Relaxed structures: F-43m CdS(100) on Pm-3m BaSnO3(100)

2 cells of CdS(100) on 2 of BaSnO3(100), with [001] along [011]; the film is strained by −0.5% and −0.5% in the plane and +0.9% along its normal. The learned potential PET-MAD placed the film on the substrate, for up to three pairs of terminations. DFT then relaxed up to 6 Å on each side of the interface, with the rest of the substrate held and the rest of the film rigid, and the same atoms of each slab alone.

The interface (10 Ba, 16 Cd, 30 O, 16 S and 10 Sn atoms), relaxed in r2SCAN+rVV10:
82
Lattice="4.1233 4.1233 0 -4.1233 4.1233 0 0 0 56" pbc="T T F"
O 2.059 2.06 7.039
O 2.059 6.183 7.039
Ba -4.122 4.122 7.163
Ba 0.001 4.122 7.163
O 0 2.06 9.099
O -2.061 4.122 9.099
O 2.062 4.122 9.099
Sn -2.063 6.183 9.078
O 0 6.183 9.099
Sn 2.061 6.183 9.078
O -2.063 2.062 11.148
O 2.061 2.062 11.148
Ba -0.003 4.12 11.177
Ba 4.121 4.12 11.177
Sn -2.062 2.062 13.212
O 0 2.062 13.212
Sn 2.062 2.062 13.212
O -2.062 4.123 13.212
O 2.062 4.123 13.212
O 0 6.185 13.212
Ba 0 0 15.273
O -2.062 2.062 15.273
O 2.062 2.062 15.273
Ba 0 4.123 15.273
Sn -2.062 2.062 17.335
O 0 2.062 17.335
Sn 2.062 2.062 17.335
O -2.062 4.123 17.335
O 2.062 4.123 17.335
O 0 6.185 17.335
Ba 0 0 19.396
O -2.062 2.062 19.396
O 2.062 2.062 19.396
Ba 0 4.123 19.396
O -0.001 2.074 21.41
O 2.067 4.122 21.444
Sn -2.055 2.061 21.456
Sn 2.053 2.062 21.457
O -2.069 4.122 21.452
O -0.002 6.164 21.49
O -1.981 2.056 23.516
O 1.974 2.073 23.517
Ba -0.002 4.134 23.546
Ba -0.003 8.24 23.453
O -0.003 6.293 25.422
O -2.08 4.109 25.504
O 2.079 4.11 25.532
Sn -2.079 6.162 25.581
Sn 2.071 6.164 25.578
O -0.003 1.776 25.682
Cd 0 8.086 26.946
S 2.223 2.334 28.108
S -2.186 2.372 28.102
Cd 1.807 4.415 29.481
Cd -2.131 4.438 29.595
S -0.158 0.253 30.968
S -0.115 4.362 31.07
Cd -0.118 2.306 32.489
Cd -0.119 6.429 32.489
S -2.18 2.306 33.968
S 1.943 2.306 33.968
Cd -2.18 4.368 35.446
Cd 1.943 4.368 35.446
S -0.118 0.244 36.925
S -0.118 4.368 36.925
Cd -0.118 2.306 38.403
Cd -0.119 6.429 38.403
S -2.18 2.306 39.882
S 1.943 2.306 39.882
Cd -2.18 4.368 41.36
Cd 1.943 4.368 41.36
S -0.118 0.244 42.839
S -0.118 4.368 42.839
Cd -0.118 2.306 44.317
Cd -0.119 6.429 44.317
S -2.168 2.312 45.78
S 1.93 2.315 45.78
Cd -2.185 4.374 47.273
Cd 1.946 4.374 47.277
S 4.005 4.121 48.782
S -0.122 4.646 48.772
Cd -0.121 2.323 48.984

The strained slab of F-43m CdS(100) alone (16 Cd and 16 S atoms), relaxed in r2SCAN+rVV10:
32
Lattice="4.1233 4.1233 0 -4.1233 4.1233 0 0 0 34.56" pbc="T T F"
Cd -0.148 6.417 6.697
S -1.947 2.299 6.906
S 1.652 2.301 6.91
Cd -2.211 4.36 8.41
Cd 1.913 4.362 8.413
S -0.149 0.228 9.906
S -0.149 4.376 9.906
Cd -0.15 2.302 11.369
Cd -0.15 6.425 11.369
S -2.211 2.302 12.847
S 1.912 2.302 12.847
Cd -2.211 4.363 14.326
Cd 1.912 4.363 14.326
S -0.15 0.24 15.804
S -0.15 4.363 15.804
Cd -0.15 2.302 17.282
Cd -0.15 6.425 17.282
S -2.211 2.302 18.761
S 1.912 2.302 18.761
Cd -2.211 4.363 20.239
Cd 1.912 4.363 20.239
S -0.15 0.24 21.718
S -0.15 4.363 21.718
Cd -0.15 2.302 23.196
Cd -0.15 6.425 23.196
S -2.199 2.308 24.659
S 1.899 2.31 24.659
Cd -2.217 4.37 26.152
Cd 1.915 4.37 26.157
S 3.974 4.117 27.661
S -0.153 4.641 27.651
Cd -0.152 2.318 27.863

The interface (10 Ba, 16 Cd, 30 O, 16 S and 10 Sn atoms), relaxed in r2SCAN+rVV10:
82
Lattice="4.1233 4.1233 0 -4.1233 4.1233 0 0 0 56" pbc="T T F"
O -0.001 2.059 6.831
Sn 2.06 2.06 6.849
O -2.059 4.122 6.831
O 2.064 4.122 6.831
O -0.001 6.182 6.831
Sn 2.06 6.184 6.849
Ba -0.002 4.12 8.822
Ba -0.002 8.243 8.822
O -2.062 6.184 8.876
O 2.062 6.184 8.876
O 0.001 2.061 10.932
O -2.059 4.122 10.932
O 2.064 4.122 10.932
Sn -2.061 6.183 10.937
O 0.001 6.184 10.932
Sn 2.062 6.183 10.937
Ba 0 0 12.992
O -2.062 2.062 12.992
O 2.062 2.062 12.992
Ba 0 4.123 12.992
Sn -2.062 2.062 15.054
O 0 2.062 15.054
Sn 2.062 2.062 15.054
O -2.062 4.123 15.054
O 2.062 4.123 15.054
O 0 6.185 15.054
Ba 0 0 17.115
O -2.062 2.062 17.115
O 2.062 2.062 17.115
Ba 0 4.123 17.115
Sn -2.062 2.062 19.177
O 0 2.062 19.177
Sn 2.062 2.062 19.177
O -2.062 4.123 19.177
O 2.062 4.123 19.177
O 0 6.185 19.177
O -2.061 2.062 21.223
O 2.061 2.061 21.248
Ba -4.123 4.123 21.223
Ba 0 4.123 21.222
O -0.018 2.062 23.289
Sn 2.062 2.061 23.312
O -2.064 4.103 23.305
O 2.065 4.142 23.303
O 0.019 6.179 23.286
Sn 2.062 6.183 23.289
Ba -0.004 4.12 25.274
O -2.058 6.188 25.296
Ba 0.003 8.24 25.274
O -2.062 2.064 25.401
Cd 2.064 6.146 27.6
S 0.254 1.992 28.238
S -0.248 6.116 28.24
Cd 0.008 4.056 29.75
Cd 0.001 8.18 29.751
S -2.057 4.041 31.224
S 2.066 4.06 31.227
Cd -2.057 6.112 32.691
Cd 2.066 6.112 32.691
S 0.005 1.988 34.17
S 0.004 6.112 34.17
Cd 0.004 4.05 35.648
Cd 0.005 8.173 35.648
S -2.057 4.05 37.127
S 2.066 4.05 37.127
Cd -2.057 6.112 38.605
Cd 2.066 6.112 38.605
S 0.005 1.988 40.084
S 0.004 6.112 40.084
Cd 0.004 4.05 41.562
Cd 0.005 8.173 41.562
S -2.057 4.05 43.04
S 2.066 4.05 43.04
Cd -2.057 6.112 44.519
Cd 2.066 6.112 44.519
S 0.017 1.995 45.981
S -0.008 6.12 45.982
Cd -0.001 4.057 47.474
Cd 0.007 8.18 47.479
S -2.057 3.804 48.984
S 2.062 4.328 48.973
Cd -2.059 6.128 49.186

The interface (10 Ba, 16 Cd, 30 O, 16 S and 10 Sn atoms), relaxed in r2SCAN+rVV10:
82
Lattice="4.1233 4.1233 0 -4.1233 4.1233 0 0 0 57.6" pbc="T T F"
O 2.059 2.06 6.826
O 2.059 6.183 6.826
Ba -4.122 4.122 6.95
Ba 0.001 4.122 6.95
O 0 2.06 8.886
O -2.061 4.122 8.887
O 2.062 4.122 8.887
Sn -2.063 6.183 8.865
O 0 6.183 8.886
Sn 2.061 6.183 8.865
O -2.063 2.062 10.936
O 2.061 2.062 10.936
Ba -0.003 4.12 10.965
Ba 4.121 4.12 10.965
Sn -2.062 2.062 12.999
O 0 2.062 12.999
Sn 2.062 2.062 12.999
O -2.062 4.123 12.999
O 2.062 4.123 12.999
O 0 6.185 12.999
Ba 0 0 15.061
O -2.062 2.062 15.061
O 2.062 2.062 15.061
Ba 0 4.123 15.061
Sn -2.062 2.062 17.122
O 0 2.062 17.122
Sn 2.062 2.062 17.122
O -2.062 4.123 17.122
O 2.062 4.123 17.122
O 0 6.185 17.122
Ba 0 0 19.184
O -2.062 2.062 19.184
O 2.062 2.062 19.184
Ba 0 4.123 19.184
Sn -2.052 2.072 21.23
O 0.003 2.058 21.179
O -2.069 4.124 21.158
O 2.059 4.117 21.318
Sn -2.074 6.168 21.255
O -0.004 6.173 21.305
O -1.917 2.24 23.267
Ba 0 4.124 23.279
Ba -0.008 8.233 23.3
O -2.195 6.007 23.36
O 2.003 4.127 25.006
O 0.017 6.14 25.082
Sn 2.03 6.138 25.267
Sn -2.029 6.203 25.417
O -0.082 1.828 25.654
O -2.212 4.021 25.749
Cd 0.163 0.181 27.238
S 2.383 2.736 27.712
Cd -0.973 4.913 29.102
S -3.32 4.534 29.783
S 1.238 4.643 29.938
Cd 0.874 2.555 31.294
Cd 0.898 6.655 31.375
S -1.161 2.542 32.817
S -1.162 6.665 32.817
Cd -1.161 4.604 34.295
Cd 2.962 4.604 34.295
S -3.223 4.604 35.774
S 0.9 4.604 35.774
Cd 0.9 2.542 37.252
Cd 0.9 6.665 37.252
S -1.161 2.542 38.73
S -1.162 6.665 38.73
Cd -1.161 4.604 40.209
Cd 2.962 4.604 40.209
S -3.223 4.604 41.687
S 0.9 4.604 41.687
Cd 0.9 2.542 43.166
Cd 0.9 6.665 43.166
S -1.161 2.542 44.644
S -1.162 6.665 44.644
Cd -1.162 4.622 46.114
Cd 2.965 4.582 46.116
S -3.223 4.612 47.603
S 0.901 4.612 47.597
Cd 0.44 2.556 49.018
Cd 1.36 6.67 49.024
S -1.162 2.527 50.78

The strained slab of F-43m CdS(100) alone (16 Cd and 16 S atoms), relaxed in r2SCAN+rVV10:
32
Lattice="4.1233 4.1233 0 -4.1233 4.1233 0 0 0 38.4" pbc="T T F"
S -1.331 6.622 7.157
Cd 3.001 4.107 8.899
Cd -1.126 5.028 8.912
S -3.214 4.565 10.329
S 0.918 4.578 10.326
Cd 0.87 2.511 11.805
Cd 0.909 6.632 11.815
S -1.17 2.509 13.28
S -1.17 6.632 13.28
Cd -1.17 4.571 14.758
Cd 2.953 4.571 14.758
S -3.232 4.571 16.236
S 0.892 4.571 16.236
Cd 0.892 2.509 17.715
Cd 0.892 6.632 17.715
S -1.17 2.509 19.193
S -1.17 6.632 19.193
Cd -1.17 4.571 20.672
Cd 2.953 4.571 20.672
S -3.232 4.571 22.15
S 0.892 4.571 22.15
Cd 0.892 2.509 23.629
Cd 0.892 6.632 23.629
S -1.17 2.509 25.107
S -1.17 6.632 25.107
Cd 2.957 4.55 26.579
Cd -1.171 4.589 26.577
S -3.232 4.579 28.066
S 0.892 4.579 28.06
Cd 0.431 2.523 29.481
Cd 1.351 6.638 29.487
S -1.171 2.494 31.243
